Relaxed point defects in KAu2Cd3 (P6/mmm)

Each is one defect in a periodic cell, named by the atoms that it adds and removes. Nearby atoms may have rearranged, and its site needn't be the most stable one. Unless it was free, the lattice is the bulk crystal's, which may come from another functional.

One K vacancy (Au18Cd27K8), relaxed in r2SCAN:
53
Lattice="-9.4917 -5.4801 0 9.4917 -5.4801 0 0 0 12.8278" pbc="T T T"
Au -3.242 -9.038 -0.001
Au 3.242 -9.038 -0.001
Au -6.247 -7.301 -0.001
Au 6.247 -7.301 -0.001
Au 0 -7.164 -0.001
K -3.164 -5.429 -0.001
K 3.164 -5.429 -0.001
Au 0 -3.693 -0.001
Cd -1.559 -8.209 2.083
Cd 1.559 -8.209 2.083
Cd -6.374 -5.429 2.084
Cd 6.374 -5.429 2.084
Cd -1.56 -2.649 2.083
Cd 1.56 -2.649 2.083
Cd -4.745 -8.169 2.19
Cd 4.745 -8.169 2.19
Cd 0 -5.428 2.189
K 0 -10.909 4.201
Au -3.131 -9.101 4.265
Au 3.131 -9.101 4.265
Au 0 -7.292 4.265
Au -6.359 -7.238 4.265
Au 6.359 -7.238 4.265
K -3.164 -5.429 4.264
K 3.164 -5.429 4.264
Au 0 -3.564 4.264
Cd -4.745 -8.169 6.413
Cd -1.583 -8.167 6.413
Cd 1.583 -8.167 6.413
Cd 4.745 -8.169 6.413
Cd -6.326 -5.429 6.413
Cd 0 -5.428 6.413
Cd 6.326 -5.429 6.413
Cd -1.583 -2.691 6.413
Cd 1.583 -2.691 6.413
K 0 -10.909 8.625
Au -3.131 -9.101 8.561
Au 3.131 -9.101 8.561
Au 0 -7.292 8.561
Au -6.359 -7.238 8.561
Au 6.359 -7.238 8.561
K -3.164 -5.429 8.562
K 3.164 -5.429 8.562
Au 0 -3.564 8.561
Cd -4.745 -8.169 10.636
Cd 4.745 -8.169 10.636
Cd 0 -5.428 10.636
Cd -1.559 -8.209 10.743
Cd 1.559 -8.209 10.743
Cd -6.374 -5.429 10.742
Cd 6.374 -5.429 10.742
Cd -1.56 -2.649 10.743
Cd 1.56 -2.649 10.743
